Relaxed structures: I4/mcm W5Si3(100) on P4/nmm InBi(001)

1 cell of W5Si3(100) on 2 of InBi(001), with [001] along [100]; the film is strained by +1.5% and −1.2% in the plane and +0.1% along its normal. The learned potential PET-MAD placed the film on the substrate, for up to three pairs of terminations. DFT then relaxed up to 6 Å on each side of the interface, with the rest of the substrate held and the rest of the film rigid, and the same atoms of each slab alone.

The interface (12 Bi, 12 In, 18 Si and 30 W atoms), relaxed in r2SCAN+rVV10:
72
Lattice="4.8673 0 0 0 9.7347 0 0 0 43.2" pbc="T T F"
Bi 0.013 2.441 6.698
Bi 0.013 7.308 6.698
In 0.002 0.005 8.487
In 2.447 2.437 8.484
In 0.002 4.872 8.487
In 2.447 7.305 8.484
Bi 2.433 0.004 10.37
Bi 2.433 4.871 10.37
Bi 0 2.434 11.694
Bi 0 7.301 11.694
In 0 0 13.591
In 2.434 2.434 13.591
In 0 4.867 13.591
In 2.434 7.301 13.591
Bi 2.434 0 15.488
Bi 2.434 4.867 15.488
In 2.262 2.804 17.696
Bi 0.249 6.535 17.674
Bi 4.859 0.973 17.79
In 4.371 4.029 19.242
In 2.802 6.774 19.637
In 0.667 8.812 19.985
Bi 1.755 4.041 21.134
Bi 3.103 0.941 21.16
W 1.429 6.753 22.236
W 3.895 8.073 22.157
Si 3.898 5.749 23.05
Si 1.397 9.175 23
W 3.862 0.371 23.961
W 1.438 4.756 23.961
Si 0.209 2.564 24.428
Si 2.644 2.552 24.457
W 0.191 7.437 24.735
W 2.618 7.455 24.683
W 1.412 0.397 25.361
W 3.851 4.718 25.363
Si 1.431 5.774 26.281
Si 3.848 9.102 26.283
W 3.85 1.876 26.765
W 1.417 3.252 26.765
W 3.842 6.673 27.278
W 1.42 8.197 27.294
Si 1.412 0.93 27.827
Si 3.85 4.2 27.826
W 1.414 5.256 28.713
W 3.848 9.602 28.708
W 0.196 2.559 29.432
W 2.632 2.562 29.43
Si 0.198 7.43 29.433
Si 2.631 7.43 29.433
W 3.845 5.253 30.151
W 1.418 9.605 30.156
Si 3.849 0.922 31.045
Si 1.413 4.199 31.044
W 1.415 6.675 31.559
W 3.85 8.183 31.563
W 1.417 1.886 32.141
W 3.846 3.236 32.138
Si 3.847 5.763 32.553
Si 1.42 9.092 32.555
W 3.849 0.41 33.518
W 1.414 4.716 33.513
W 0.2 7.428 34.142
W 2.633 7.426 34.146
Si 0.197 2.563 34.497
Si 2.631 2.564 34.499
W 1.415 0.316 34.867
W 3.852 4.809 34.867
Si 1.417 5.619 35.893
Si 3.854 9.232 35.896
W 3.851 6.793 36.528
W 1.417 8.063 36.529

The strained slab of I4/mcm W5Si3(100) alone (18 Si and 30 W atoms), relaxed in r2SCAN+rVV10:
48
Lattice="4.8673 0 0 0 9.7347 0 0 0 28" pbc="T T F"
W 1.421 6.702 6.933
W 3.855 8.101 6.933
Si 3.855 5.608 7.435
Si 1.421 9.195 7.435
W 3.855 0.313 8.58
W 1.421 4.757 8.581
Si 0.205 2.535 8.952
Si 2.638 2.535 8.951
W 0.205 7.402 9.248
W 2.638 7.402 9.247
W 1.421 0.357 9.914
W 3.855 4.713 9.915
Si 1.422 5.748 10.861
Si 3.855 9.056 10.859
W 3.854 1.856 11.311
W 1.422 3.213 11.312
W 3.855 6.64 11.858
W 1.421 8.164 11.857
Si 1.421 0.903 12.39
Si 3.857 4.166 12.389
W 1.421 5.23 13.281
W 3.855 9.576 13.276
W 0.203 2.533 14
W 2.639 2.536 13.999
Si 0.205 7.404 14.001
Si 2.638 7.404 14.001
W 3.852 5.227 14.72
W 1.425 9.579 14.725
Si 3.856 0.896 15.614
Si 1.42 4.173 15.613
W 1.423 6.649 16.127
W 3.857 8.157 16.132
W 1.424 1.86 16.709
W 3.853 3.21 16.706
Si 3.854 5.737 17.121
Si 1.427 9.066 17.123
W 3.856 0.384 18.086
W 1.421 4.69 18.081
W 0.207 7.402 18.71
W 2.64 7.4 18.715
Si 0.204 2.537 19.066
Si 2.638 2.538 19.067
W 1.422 0.29 19.435
W 3.859 4.783 19.436
Si 1.424 5.593 20.462
Si 3.861 9.206 20.464
W 3.858 6.766 21.096
W 1.424 8.037 21.098
